Relaxed crystal structures

Fe3IrCd (P4/mmm), relaxed in r2SCAN:
{"group": "P4/mmm", "cell": {"a": 2.969, "c": 15.859}, "sites": [["Fe", "1a", 0, 0, 0], ["Fe", "1d", 0.5, 0.5, 0.5], ["Fe", "2g", 0, 0, 0.4189], ["Fe", "2h", 0.5, 0.5, 0.089], ["Ir", "2g", 0, 0, 0.1789], ["Cd", "2h", 0.5, 0.5, 0.3007]]}

Fe3IrCd (P4/nmm), relaxed in r2SCAN:
{"group": "P4/nmm", "origin": 2, "cell": {"a": 2.956, "c": 16.095}, "sites": [["Cd", "2c", 0.25, 0.25, 0.074], ["Ir", "2c", 0.25, 0.25, 0.8041], ["Fe", "2c", 0.25, 0.25, 0.2844], ["Fe", "2c", 0.25, 0.25, 0.6266], ["Fe", "2c", 0.25, 0.25, 0.4571]]}

Fe3IrCd (Pmma), relaxed in r2SCAN:
{"group": "Pmma", "cell": {"a": 4.184, "b": 4.182, "c": 65.452}, "sites": [["Fe", "2e", 0.25, 0, 0.9892], ["Fe", "2f", 0.25, 0.5, 0.0104], ["Ir", "2e", 0.25, 0, 0.0328], ["Fe", "2f", 0.25, 0.5, 0.967], ["Fe", "2e", 0.25, 0, 0.9449], ["Fe", "2f", 0.25, 0.5, 0.055], ["Ir", "2e", 0.25, 0, 0.0773], ["Fe", "2f", 0.25, 0.5, 0.9227], ["Fe", "2e", 0.25, 0, 0.9004], ["Fe", "2f", 0.25, 0.5, 0.0996], ["Ir", "2e", 0.25, 0, 0.1219], ["Fe", "2f", 0.25, 0.5, 0.8781], ["Fe", "2e", 0.25, 0, 0.8558], ["Fe", "2f", 0.25, 0.5, 0.1442], ["Ir", "2e", 0.25, 0, 0.1665], ["Fe", "2f", 0.25, 0.5, 0.8334], ["Fe", "2e", 0.25, 0, 0.8111], ["Fe", "2f", 0.25, 0.5, 0.1889], ["Ir", "2e", 0.25, 0, 0.2111], ["Fe", "2f", 0.25, 0.5, 0.7888], ["Fe", "2e", 0.25, 0, 0.7665], ["Fe", "2f", 0.25, 0.5, 0.2335], ["Ir", "2e", 0.25, 0, 0.2557], ["Fe", "2f", 0.25, 0.5, 0.7444], ["Fe", "2e", 0.25, 0, 0.7219], ["Fe", "2f", 0.25, 0.5, 0.2781], ["Fe", "2e", 0.25, 0, 0.2991], ["Fe", "2f", 0.25, 0.5, 0.7011], ["Fe", "2e", 0.25, 0, 0.6791], ["Fe", "2f", 0.25, 0.5, 0.3209], ["Ir", "2e", 0.25, 0, 0.3427], ["Ir", "2f", 0.25, 0.5, 0.6574], ["Cd", "2e", 0.25, 0, 0.6274], ["Cd", "2f", 0.25, 0.5, 0.3726], ["Cd", "2e", 0.25, 0, 0.4091], ["Cd", "2f", 0.25, 0.5, 0.5909], ["Cd", "2e", 0.25, 0, 0.5547], ["Cd", "2f", 0.25, 0.5, 0.4453], ["Cd", "2e", 0.25, 0, 0.4816], ["Cd", "2f", 0.25, 0.5, 0.5184]]}

Fe3IrCd (Pmma), relaxed in r2SCAN:
{"group": "Pmma", "cell": {"a": 4.165, "b": 4.16, "c": 16.344}, "sites": [["Fe", "2e", 0.25, 0, 0.9563], ["Fe", "2f", 0.25, 0.5, 0.0413], ["Ir", "2e", 0.25, 0, 0.1314], ["Fe", "2f", 0.25, 0.5, 0.866], ["Fe", "2e", 0.25, 0, 0.7768], ["Fe", "2f", 0.25, 0.5, 0.222], ["Ir", "2e", 0.25, 0, 0.3095], ["Fe", "2f", 0.25, 0.5, 0.6924], ["Cd", "2e", 0.25, 0, 0.5726], ["Cd", "2f", 0.25, 0.5, 0.4282]]}

Fe3IrCd (P-1), relaxed in r2SCAN:
{"group": "P-1", "cell": {"a": 5.118, "b": 5.124, "c": 17.885, "alpha": 91.72, "beta": 92.64, "gamma": 110.79}, "sites": [["Fe", "2i", 0.0469, 0.3123, 0.217], ["Fe", "2i", 0.0513, 0.8075, 0.2044], ["Fe", "2i", 0.111, 0.8664, 0.4414], ["Fe", "2i", 0.1663, 0.4051, 0.6751], ["Fe", "2i", 0.1721, 0.9076, 0.6739], ["Fe", "2i", 0.3356, 0.6009, 0.3251], ["Fe", "2i", 0.3901, 0.1347, 0.5574], ["Fe", "2i", 0.3899, 0.6355, 0.5589], ["Fe", "2i", 0.4307, 0.6528, 0.7921], ["Ir", "2i", 0.1112, 0.3662, 0.4419], ["Ir", "2i", 0.3295, 0.0969, 0.3239], ["Ir", "2i", 0.4424, 0.164, 0.7914], ["Cd", "2i", 0.1172, 0.4472, 0.0759], ["Cd", "2i", 0.2561, 0.2592, 0.931], ["Cd", "2i", 0.391, 0.0581, 0.0747]]}

Fe3IrCd (P2/m), relaxed in r2SCAN:
{"group": "P2/m", "cell": {"a": 6.72, "b": 2.924, "c": 7.162, "beta": 83.8}, "sites": [["Fe", "1a", 0, 0, 0], ["Fe", "2m", 0.1987, 0, 0.4278], ["Ir", "2m", 0.6476, 0, 0.2276], ["Fe", "1h", 0.5, 0.5, 0.5], ["Fe", "2n", 0.9332, 0.5, 0.3061], ["Cd", "2n", 0.3156, 0.5, 0.1162]]}

Fe3IrCd (C2/m), relaxed in r2SCAN:
{"group": "C2/m", "cell": {"a": 136.207, "b": 2.929, "c": 5.867, "beta": 90.52}, "sites": [["Cd", "4i", 0.0068, 0, 0.2508], ["Cd", "4i", 0.5121, 0, 0.7514], ["Cd", "4i", 0.5258, 0, 0.2455], ["Cd", "4i", 0.0311, 0, 0.746], ["Cd", "4i", 0.0449, 0, 0.2639], ["Cd", "4i", 0.55, 0, 0.7702], ["Cd", "4i", 0.564, 0, 0.3121], ["Cd", "4i", 0.069, 0, 0.8128], ["Ir", "4i", 0.582, 0, 0.1008], ["Fe", "4i", 0.5826, 0, 0.5439], ["Fe", "4i", 0.0934, 0, 0.3298], ["Fe", "4i", 0.0922, 0, 0.8406], ["Ir", "4i", 0.6037, 0, 0.5955], ["Fe", "4i", 0.6039, 0, 0.0889], ["Fe", "4i", 0.1146, 0, 0.3476], ["Fe", "4i", 0.1146, 0, 0.8449], ["Ir", "4i", 0.6255, 0, 0.0993], ["Fe", "4i", 0.6255, 0, 0.5987], ["Fe", "4i", 0.1363, 0, 0.3511], ["Fe", "4i", 0.1363, 0, 0.8515], ["Ir", "4i", 0.6472, 0, 0.6036], ["Fe", "4i", 0.6472, 0, 0.1037], ["Fe", "4i", 0.158, 0, 0.3559], ["Fe", "4i", 0.158, 0, 0.8557], ["Ir", "4i", 0.6689, 0, 0.1082], ["Fe", "4i", 0.6689, 0, 0.6082], ["Fe", "4i", 0.1798, 0, 0.3605], ["Fe", "4i", 0.1798, 0, 0.8605], ["Ir", "4i", 0.6906, 0, 0.6127], ["Fe", "4i", 0.6906, 0, 0.1127], ["Fe", "4i", 0.2015, 0, 0.3648], ["Fe", "4i", 0.2015, 0, 0.8651], ["Ir", "4i", 0.7123, 0, 0.1171], ["Fe", "4i", 0.7123, 0, 0.6171], ["Fe", "4i", 0.2232, 0, 0.3704], ["Fe", "4i", 0.2232, 0, 0.8684], ["Ir", "4i", 0.734, 0, 0.6212], ["Fe", "4i", 0.734, 0, 0.1222], ["Fe", "4i", 0.2449, 0, 0.3664], ["Fe", "4i", 0.2448, 0, 0.8809]]}

Fe3IrCd (Cmcm), relaxed in r2SCAN:
{"group": "Cmcm", "cell": {"a": 2.906, "b": 96.768, "c": 4.178}, "sites": [["Fe", "4c", 0, 0.0106, 0.25], ["Fe", "4c", 0, 0.053, 0.25], ["Fe", "4c", 0, 0.0968, 0.25], ["Fe", "4c", 0, 0.1394, 0.25], ["Fe", "4c", 0, 0.3598, 0.25], ["Fe", "4c", 0, 0.4038, 0.25], ["Fe", "4c", 0, 0.4463, 0.25], ["Fe", "4c", 0, 0.49, 0.25], ["Fe", "4c", 0, 0.5318, 0.25], ["Fe", "4c", 0, 0.618, 0.25], ["Fe", "4c", 0, 0.8379, 0.25], ["Fe", "4c", 0, 0.9251, 0.25], ["Ir", "4c", 0, 0.5749, 0.25], ["Ir", "4c", 0, 0.6607, 0.25], ["Ir", "4c", 0, 0.8819, 0.25], ["Ir", "4c", 0, 0.9682, 0.25], ["Cd", "4c", 0, 0.1854, 0.25], ["Cd", "4c", 0, 0.2221, 0.25], ["Cd", "4c", 0, 0.2594, 0.25], ["Cd", "4c", 0, 0.2969, 0.25]]}
